Relaxed surfaces of VMoC (P3m1)

Miller indices refer to the conventional cell with roughly a = 2.9 Å, c = 4.5 Å. A slab's termination, or an adsorbate's site, needn't be the most stable one. Unless it was free, the lattice is the bulk crystal's, which may come from another functional.

A (01-11) slab (7 C, 7 Mo and 7 V atoms), relaxed in PBEsol with the first 9 atoms held:
21
Lattice="2.9547 0 0 -1.4774 5.2055 0 0 0 28.3169" pbc="T T F"
Mo 1.477 4.899 11.747
C 1.477 1.17 11.893
V 0 2.514 12.114
Mo 1.477 0.951 13.975
C 0 2.428 14.121
V 1.477 3.771 14.342
Mo 0 2.209 16.203
C 1.477 3.686 16.349
V 0 5.029 16.57
C 0 3.801 7.352
Mo 1.477 2.354 7.531
V 1.477 5.134 7.701
Mo 0 3.638 9.564
C 1.477 5.129 9.668
V 1.477 1.281 9.855
Mo 1.477 3.453 18.444
C 0 4.933 18.579
V 0 1.087 18.762
Mo 0 4.829 20.606
V 1.477 2.38 20.782
C 0 1.056 20.92

A (0001) slab (3 C, 3 Mo and 3 V atoms), relaxed in PBEsol with the first 3 atoms held:
9
Lattice="2.9547 0 0 -1.4774 2.5588 0 0 0 25.9222" pbc="T T F"
Mo 0 1.706 11.823
C 1.477 0.853 13.038
V 0 0 14.099
Mo 0 1.706 7.339
C 1.477 0.853 8.502
V 0 0 9.573
Mo 0 1.706 16.36
C 1.477 0.853 17.596
V 0 0 18.58

A (01-12) slab (9 C, 9 Mo and 9 V atoms), relaxed in PBEsol with the first 9 atoms held:
27
Lattice="2.9547 0 0 0 6.8367 0 0 0 28.726" pbc="T T F"
V 1.477 5.745 12.38
C 0 4.403 12.609
Mo 1.477 2.959 12.953
V 0 0.824 14.077
C 1.477 6.318 14.306
Mo 0 4.874 14.649
V 1.477 2.739 15.773
C 0 1.397 16.002
Mo 1.477 6.79 16.346
C 1.477 5.434 7.435
V 0 6.76 7.423
Mo 0 4.093 8.05
V 1.477 1.948 9.001
C 0 0.611 9.238
Mo 1.477 5.983 9.586
V 0 3.846 10.652
C 1.477 2.499 10.903
Mo 0 1.052 11.26
V 0 4.648 17.475
C 1.477 3.302 17.718
Mo 0 1.85 18.054
V 1.477 6.554 19.165
C 0 5.192 19.371
Mo 1.477 3.748 19.742
V 0 1.589 20.68
C 1.477 0.356 21.219
Mo 0 5.762 21.297

A (01-13) slab (10 C, 10 Mo and 10 V atoms), relaxed in PBEsol with the first 10 atoms held:
30
Lattice="2.9547 0 0 -1.4774 8.9151 0 0 0 27.3825" pbc="T T F"
C 0 5.335 11.674
Mo 1.477 3.983 12.286
V 0 8.812 12.495
C 1.477 7.538 12.975
Mo 0 6.186 13.587
V 0 2.1 13.796
C 1.477 0.826 14.276
Mo 1.477 8.389 14.888
V 1.477 4.304 15.097
C 0 3.03 15.577
V 1.477 8.806 7.423
C 0 7.52 7.711
V 1.477 2.231 8.644
Mo 1.477 6.34 8.58
C 0 0.996 9.048
Mo 0 8.531 9.691
V 0 4.425 9.912
C 1.477 3.146 10.375
Mo 0 1.777 10.991
V 1.477 6.612 11.158
Mo 1.477 1.67 16.196
V 0 6.509 16.403
C 1.477 5.222 16.876
Mo 0 3.863 17.483
V 1.477 8.688 17.702
C 0 7.387 18.178
V 1.477 1.914 18.829
Mo 1.477 6.063 18.755
C 0 0.826 19.593
Mo 0 8.354 19.942
